Relaxed structures: Fm-3m TiN(100) on Fm-3m NbC(100)

9 cells of TiN(100) on 8 of NbC(100), with [01-1] along [001]; the film is strained by −0.3% and −0.3% in the plane and +0.3% along its normal. The learned potential PET-MAD placed the film on the substrate, for up to three pairs of terminations. DFT then relaxed up to 6 Å on each side of the interface, with the rest of the substrate held and the rest of the film rigid, and the same atoms of each slab alone.

The interface (48 C, 54 N, 48 Nb and 54 Ti atoms), relaxed in r2SCAN+rVV10:
204
Lattice="6.3287 6.3287 0 -6.3287 6.3287 0 0 0 38.4" pbc="T T F"
C -3.161 3.164 6.893
C 0.004 3.164 6.893
C -6.325 6.329 6.893
C -3.161 6.329 6.893
C 0.004 6.329 6.893
C 3.168 6.329 6.893
C -3.161 9.493 6.893
C 0.004 9.493 6.893
Nb -1.579 1.585 7.11
Nb -4.743 4.749 7.11
Nb -1.578 4.749 7.11
Nb 1.586 4.749 7.11
Nb -4.743 7.913 7.11
Nb -1.579 7.913 7.11
Nb 1.586 7.913 7.11
Nb -1.579 11.078 7.11
C -1.58 1.581 9.174
Nb -3.162 3.164 9.23
Nb 0.002 3.164 9.23
C -4.745 4.746 9.174
C -1.58 4.746 9.174
C 1.584 4.746 9.174
Nb -6.327 6.329 9.23
Nb -3.162 6.329 9.23
Nb 0.002 6.329 9.23
Nb 3.166 6.329 9.23
C -4.745 7.91 9.174
C -1.58 7.91 9.174
C 1.584 7.91 9.174
Nb -3.162 9.493 9.23
Nb 0.002 9.493 9.23
C -1.58 11.075 9.174
C 0 0 11.427
Nb -1.582 1.582 11.427
Nb 1.582 1.582 11.427
C -3.164 3.164 11.427
C 0 3.164 11.427
C 3.164 3.164 11.427
Nb -4.746 4.747 11.427
Nb -1.582 4.747 11.427
Nb 1.582 4.747 11.427
Nb 4.747 4.747 11.427
C -3.164 6.329 11.427
C 0 6.329 11.427
C 3.164 6.329 11.427
Nb -1.582 7.911 11.427
Nb 1.582 7.911 11.427
C 0 9.493 11.427
Nb 0 0 13.719
C 1.585 1.585 13.669
Nb -0.005 3.168 13.729
Nb 3.167 3.166 13.737
C -1.588 4.741 13.668
C 1.588 4.748 13.668
C 4.741 4.741 13.668
Nb -3.161 6.324 13.729
Nb 0.005 6.333 13.707
Nb 3.161 6.33 13.72
C -1.581 7.917 13.667
C 1.587 7.916 13.674
C 4.734 7.915 13.669
Nb 0 9.491 13.719
Nb 3.162 9.489 13.733
C 1.586 11.062 13.669
C -0.001 0 15.93
Nb -1.523 1.527 15.89
Nb 1.538 1.538 15.872
C -0.002 3.168 15.923
C 3.167 3.167 15.917
Nb -1.518 4.81 15.888
Nb 1.521 4.803 15.905
C -3.161 6.326 15.923
C 3.159 6.331 15.942
Nb -1.522 7.853 15.907
Nb 1.517 7.851 15.933
C 0.002 9.488 15.943
C 3.159 9.488 15.931
Nb -1.535 11.117 15.885
Nb 1.523 11.131 15.892
C 0.002 6.33 15.96
Nb -0.001 0.001 18.006
Nb -3.156 3.172 18.021
Nb -0.011 3.162 17.981
Nb 3.174 3.176 17.958
Nb -3.166 6.317 17.98
Nb 3.182 6.321 18.073
Nb -0.011 9.514 18.083
C -1.591 4.739 18.197
C 4.736 4.738 18.2
C 1.59 4.765 18.191
Nb -0.023 6.305 18.154
C -1.564 7.918 18.191
C 1.585 7.913 18.155
C 4.715 7.917 18.203
C 1.589 11.045 18.202
C 1.588 1.588 18.327
Ti -4.679 7.968 20.425
N -0.417 5.899 20.739
N -2.557 3.758 20.822
N 3.765 5.89 20.792
N -0.423 10.078 20.784
N -0.421 1.66 20.895
N 1.674 3.744 20.897
Ti -0.438 3.78 20.919
N -4.654 5.894 20.895
Ti -2.536 5.878 20.919
Ti 1.676 5.88 20.876
N -2.571 7.988 20.898
Ti -0.434 7.99 20.877
N 1.678 7.991 20.934
Ti 3.79 7.986 20.857
Ti -2.541 10.102 20.912
Ti 1.672 10.104 20.858
Ti -0.446 12.197 20.931
N -0.442 3.779 22.932
N -2.535 5.872 22.931
N 1.67 5.868 22.913
N -0.447 7.985 22.913
N 3.797 7.985 22.911
N -2.537 10.105 22.928
N 1.67 10.112 22.911
N -0.445 12.198 22.937
Ti -0.383 1.666 22.959
Ti -2.577 3.738 22.972
Ti 1.678 3.702 22.954
Ti -4.648 5.932 22.959
Ti -0.416 5.899 22.979
Ti 3.753 5.903 22.976
N -4.66 7.984 22.963
Ti -2.613 7.992 22.954
Ti 1.685 7.998 22.976
Ti -0.412 10.068 22.977
Ti -0.433 3.766 25.044
Ti -2.549 5.882 25.044
Ti -2.551 10.091 25.044
Ti -0.437 12.206 25.043
N -0.436 1.657 25.084
N -2.541 3.774 25.084
N 1.671 3.768 25.081
N -4.658 5.878 25.084
N -0.441 5.874 25.078
Ti 1.675 5.885 25.051
N 3.787 5.873 25.082
Ti -4.654 7.989 25.118
N -2.546 7.986 25.081
Ti -0.429 7.989 25.051
N 1.671 7.986 25.087
Ti 3.772 7.989 25.055
N -0.441 10.102 25.082
Ti 1.674 10.086 25.054
Ti -0.438 1.658 27.19
Ti -2.547 3.768 27.19
N -0.436 3.767 27.159
Ti 1.672 3.768 27.19
Ti -4.657 5.877 27.19
N -2.546 5.877 27.159
Ti -0.438 5.877 27.19
N 1.673 5.877 27.159
Ti 3.781 5.877 27.19
N -4.655 7.986 27.159
Ti -2.547 7.987 27.19
N -0.436 7.986 27.159
Ti 1.672 7.987 27.19
N 3.783 7.986 27.159
N -2.546 10.096 27.159
Ti -0.438 10.097 27.19
N 1.673 10.096 27.159
N -0.436 12.205 27.159
N -0.436 1.656 29.292
N -2.546 3.766 29.292
Ti -0.438 3.766 29.272
N 1.673 3.766 29.292
N -4.655 5.875 29.292
Ti -2.547 5.875 29.272
N -0.436 5.875 29.292
Ti 1.672 5.875 29.272
N 3.783 5.875 29.292
Ti -4.657 7.985 29.272
N -2.546 7.985 29.292
Ti -0.438 7.985 29.272
N 1.673 7.985 29.292
Ti 3.781 7.985 29.272
Ti -2.547 10.094 29.272
N -0.436 10.094 29.292
Ti 1.672 10.094 29.272
Ti -0.438 12.204 29.272
Ti -0.436 1.655 31.276
Ti -2.545 3.765 31.276
Ti 1.674 3.765 31.276
Ti -4.655 5.875 31.276
Ti -0.436 5.875 31.276
Ti 3.783 5.875 31.276
Ti -2.545 7.984 31.276
Ti 1.674 7.984 31.276
Ti -0.436 10.094 31.276
N -0.435 3.768 31.462
N -2.545 5.877 31.462
N 1.675 5.877 31.462
N -4.654 7.987 31.462
N -0.435 7.987 31.462
N 3.784 7.987 31.462
N -2.545 10.096 31.462
N 1.675 10.096 31.462
N -0.435 12.206 31.462

The strained slab of Fm-3m TiN(100) alone (54 N and 54 Ti atoms), relaxed in r2SCAN+rVV10:
108
Lattice="6.3287 6.3287 0 -6.3287 6.3287 0 0 0 24" pbc="T T F"
N -0.273 1.82 6.687
N -2.382 3.929 6.687
N 1.837 3.929 6.687
N -4.492 6.039 6.687
N -0.273 6.039 6.687
N 3.946 6.039 6.687
N -2.382 8.148 6.687
N 1.837 8.148 6.687
N -0.273 10.258 6.687
Ti -0.273 3.929 6.859
Ti -2.382 6.039 6.859
Ti 1.837 6.039 6.859
Ti -4.492 8.149 6.859
Ti -0.273 8.149 6.859
Ti 3.946 8.149 6.859
Ti -2.382 10.258 6.859
Ti 1.837 10.258 6.859
Ti -0.273 12.368 6.859
N -0.273 3.93 8.828
N -2.382 6.039 8.828
N 1.837 6.039 8.828
N -4.492 8.149 8.828
N -0.273 8.149 8.828
N 3.947 8.149 8.828
N -2.382 10.258 8.828
N 1.837 10.258 8.828
N -0.273 12.368 8.828
Ti -0.272 1.82 8.89
Ti -2.383 3.929 8.89
Ti 1.837 3.929 8.89
Ti -4.492 6.039 8.89
Ti -0.272 6.039 8.89
Ti 3.946 6.039 8.89
Ti -2.383 8.149 8.89
Ti 1.837 8.149 8.89
Ti -0.272 10.258 8.89
Ti -0.272 3.93 10.934
Ti -2.382 6.039 10.934
Ti 1.837 6.039 10.933
Ti -4.492 8.149 10.933
Ti -0.272 8.149 10.933
Ti 3.946 8.149 10.933
Ti -2.382 10.258 10.933
Ti 1.837 10.258 10.933
Ti -0.272 12.368 10.934
N -0.273 1.82 10.981
N -2.382 3.93 10.981
N 1.837 3.93 10.981
N -4.492 6.039 10.981
N -0.273 6.039 10.981
N 3.947 6.039 10.981
N -2.382 8.149 10.981
N 1.837 8.149 10.981
N -0.273 10.258 10.981
N -0.271 3.929 13.045
N -2.381 6.039 13.045
N 1.838 6.039 13.045
N -4.49 8.148 13.045
N -0.271 8.148 13.045
N 3.948 8.148 13.045
N -2.381 10.258 13.045
N 1.838 10.258 13.045
N -0.271 12.367 13.045
Ti -0.273 1.821 13.075
Ti -2.383 3.93 13.075
Ti 1.837 3.93 13.075
Ti -4.492 6.04 13.075
Ti -0.273 6.04 13.075
Ti 3.946 6.04 13.075
Ti -2.383 8.149 13.075
Ti 1.837 8.149 13.075
Ti -0.273 10.259 13.075
N -0.272 1.818 15.178
N -2.381 3.928 15.178
Ti -0.273 3.928 15.158
N 1.838 3.928 15.178
N -4.491 6.037 15.178
Ti -2.383 6.037 15.158
N -0.272 6.037 15.178
Ti 1.837 6.037 15.158
N 3.948 6.037 15.178
Ti -4.492 8.147 15.158
N -2.381 8.147 15.178
Ti -0.273 8.147 15.158
N 1.838 8.147 15.178
Ti 3.946 8.147 15.158
Ti -2.383 10.257 15.158
N -0.272 10.256 15.178
Ti 1.837 10.257 15.158
Ti -0.273 12.366 15.158
Ti -0.271 1.818 17.162
Ti -2.38 3.927 17.162
Ti 1.839 3.927 17.162
Ti -4.49 6.037 17.162
Ti -0.271 6.037 17.162
Ti 3.948 6.037 17.162
Ti -2.38 8.146 17.162
Ti 1.839 8.146 17.162
Ti -0.271 10.256 17.162
N -0.27 3.93 17.348
N -2.38 6.039 17.348
N 1.839 6.039 17.348
N -4.489 8.149 17.348
N -0.27 8.149 17.348
N 3.949 8.149 17.348
N -2.38 10.258 17.348
N 1.839 10.258 17.348
N -0.27 12.368 17.348
